Relaxed surfaces of RbPd4As2 (Cmmm)

Miller indices refer to the conventional cell with roughly a = 4.2 Å, b = 17.9 Å, c = 4.0 Å. A slab's termination, or an adsorbate's site, needn't be the most stable one. Unless it was free, the lattice is the bulk crystal's, which may come from another functional.

A (010) slab (4 As, 8 Pd and 2 Rb atoms), relaxed in RPBE:
14
Lattice="5.8788 0 0 0.2007 5.8754 0 0 0 25.0943" pbc="T T F"
Rb 0.003 0.003 8.353
As 5.974 2.941 10.176
As 3.144 5.87 10.176
Pd 4.448 1.48 11.501
Pd 1.631 4.394 11.501
Pd 1.518 1.467 11.554
Pd 4.562 4.408 11.571
Pd 3.042 2.94 13.541
Pd 6.077 5.873 13.523
Pd 2.928 0.012 13.593
Pd 0.112 2.926 13.593
As 4.464 1.465 14.918
As 1.617 4.412 14.918
Rb 4.557 4.404 16.741

A (010) slab with H added as an adsorbate (8 As, 1 H, 16 Pd and 4 Rb atoms), relaxed in RPBE with the first 14 atoms held:
29
Lattice="-5.6781 5.8754 0 -6.0795 -5.8754 0 0 0 25.0943" pbc="T T F"
Rb -6.077 -5.873 7.103
Rb -5.876 0.003 7.103
As -5.984 -2.934 8.926
As -8.815 -0.005 8.926
As -2.936 -0.005 8.926
As -5.783 2.941 8.926
Pd -4.562 -4.409 10.304
Pd -7.397 -1.467 10.321
Pd -4.448 -1.481 10.251
Pd -1.518 -1.467 10.321
Pd -7.31 1.48 10.251
Pd -4.361 1.467 10.304
Pd -1.431 1.48 10.251
Pd -4.248 4.394 10.251
Pd -8.877 -2.969 12.29
Pd -3.037 -2.931 12.288
Pd -8.8 0.042 12.321
Pd -5.881 -0.007 12.269
Pd -0.042 0.033 12.274
Pd -5.796 2.896 12.322
Pd -5.964 -2.949 12.354
Pd -2.955 0.013 12.354
As -10.342 -1.464 13.51
As -4.463 -1.464 13.667
As -7.294 1.464 13.686
As -1.417 1.466 13.705
H -10.344 -1.458 15.134
Rb -7.366 -1.459 15.497
Rb -1.557 -1.484 15.494

A (010) slab with H added as an adsorbate (8 As, 1 H, 16 Pd and 4 Rb atoms), relaxed in RPBE with the first 14 atoms held:
29
Lattice="-5.6781 5.8754 0 -6.0795 -5.8754 0 0 0 25.0943" pbc="T T F"
Rb -6.077 -5.873 7.103
Rb -5.876 0.003 7.103
As -5.984 -2.934 8.926
As -8.815 -0.005 8.926
As -2.936 -0.005 8.926
As -5.783 2.941 8.926
Pd -4.562 -4.409 10.304
Pd -7.397 -1.467 10.321
Pd -4.448 -1.481 10.251
Pd -1.518 -1.467 10.321
Pd -7.31 1.48 10.251
Pd -4.361 1.467 10.304
Pd -1.431 1.48 10.251
Pd -4.248 4.394 10.251
Pd -8.895 -2.913 12.284
Pd -3.004 -2.902 12.317
Pd -5.92 -0.04 12.282
Pd -2.976 0.034 12.346
Pd -0.021 -0.018 12.325
Pd -5.748 2.903 12.349
H -4.84 -4.629 12.376
Pd -5.925 -2.999 12.401
Pd -8.876 0.056 12.395
As -4.452 -1.427 13.694
As -7.259 1.471 13.692
As -1.486 1.473 13.706
As -4.255 4.345 13.704
Rb -7.385 -1.456 15.523
Rb -7.201 4.399 15.523

A (010) slab with CO added as an adsorbate (8 As, 1 C, 1 O, 16 Pd and 4 Rb atoms), relaxed in RPBE with the first 14 atoms held:
30
Lattice="-5.6781 5.8754 0 -6.0795 -5.8754 0 0 0 25.0943" pbc="T T F"
Rb -6.077 -5.873 7.103
Rb -5.876 0.003 7.103
As -5.984 -2.934 8.926
As -8.815 -0.005 8.926
As -2.936 -0.005 8.926
As -5.783 2.941 8.926
Pd -4.562 -4.409 10.304
Pd -7.397 -1.467 10.321
Pd -4.448 -1.481 10.251
Pd -1.518 -1.467 10.321
Pd -7.31 1.48 10.251
Pd -4.361 1.467 10.304
Pd -1.431 1.48 10.251
Pd -4.248 4.394 10.251
Pd -5.969 -2.95 12.35
Pd -8.914 -2.935 12.299
Pd -3.037 -2.935 12.287
Pd -8.831 0.011 12.346
Pd -5.881 -0.003 12.272
Pd -2.949 0.013 12.35
Pd -0.004 -0.003 12.281
Pd -5.767 2.926 12.344
As -7.493 -4.41 13.674
As -4.463 -1.465 13.661
As -7.295 1.465 13.66
As -4.264 4.409 13.664
Rb -7.407 -1.458 15.54
Rb -7.208 4.383 15.523
C -6.911 -4.137 17.365
O -0.674 0.694 17.832

A (010) slab with H added as an adsorbate (4 As, 1 H, 8 Pd and 2 Rb atoms), relaxed in RPBE with the first 11 atoms held:
15
Lattice="5.8788 0 0 0.2007 5.8754 0 0 0 25.0943" pbc="T T F"
Rb 0.003 0.003 7.103
As 5.974 2.941 8.926
As 3.144 5.87 8.926
Pd 1.518 1.467 10.304
Pd 4.448 1.48 10.251
Pd 1.631 4.394 10.251
Pd 4.562 4.408 10.321
Pd 2.928 0.012 12.343
Pd 0.112 2.926 12.343
Pd 3.042 2.94 12.291
Pd 6.077 5.873 12.273
H 1.361 1.145 12.308
As 4.454 1.478 13.689
As 1.622 4.389 13.691
Rb 4.562 4.415 15.52

A (010) slab with H added as an adsorbate (4 As, 1 H, 8 Pd and 2 Rb atoms), relaxed in RPBE with the first 11 atoms held:
15
Lattice="5.8788 0 0 0.2007 5.8754 0 0 0 25.0943" pbc="T T F"
Rb 0.003 0.003 7.103
As 5.974 2.941 8.926
As 3.144 5.87 8.926
Pd 1.518 1.467 10.304
Pd 4.448 1.48 10.251
Pd 1.631 4.394 10.251
Pd 4.562 4.408 10.321
Pd 2.928 0.012 12.343
Pd 0.112 2.926 12.343
Pd 3.042 2.94 12.291
Pd 6.077 5.873 12.273
As 1.616 4.412 13.582
As 4.465 1.464 13.666
H 1.609 4.42 15.211
Rb 4.555 4.401 15.511

A (010) slab with O added as an adsorbate (8 As, 1 O, 16 Pd and 4 Rb atoms), relaxed in RPBE with the first 14 atoms held:
29
Lattice="-5.6781 5.8754 0 -6.0795 -5.8754 0 0 0 25.0943" pbc="T T F"
Rb -6.077 -5.873 7.103
Rb -5.876 0.003 7.103
As -5.984 -2.934 8.926
As -8.815 -0.005 8.926
As -2.936 -0.005 8.926
As -5.783 2.941 8.926
Pd -4.562 -4.409 10.304
Pd -7.397 -1.467 10.321
Pd -4.448 -1.481 10.251
Pd -1.518 -1.467 10.321
Pd -7.31 1.48 10.251
Pd -4.361 1.467 10.304
Pd -1.431 1.48 10.251
Pd -4.248 4.394 10.251
Pd -8.91 -2.942 12.298
Pd -3.042 -2.935 12.293
Pd -8.814 0.015 12.332
Pd -5.876 -0.002 12.275
Pd -0.008 0.004 12.284
Pd -5.781 2.921 12.333
Pd -5.97 -2.942 12.361
Pd -2.948 0.004 12.361
As -4.262 4.41 13.6
As -4.463 -1.464 13.682
As -7.294 1.464 13.67
As -1.415 1.466 13.677
O -4.263 4.409 15.332
Rb -7.531 -1.466 15.631
Rb -7.073 4.396 15.629
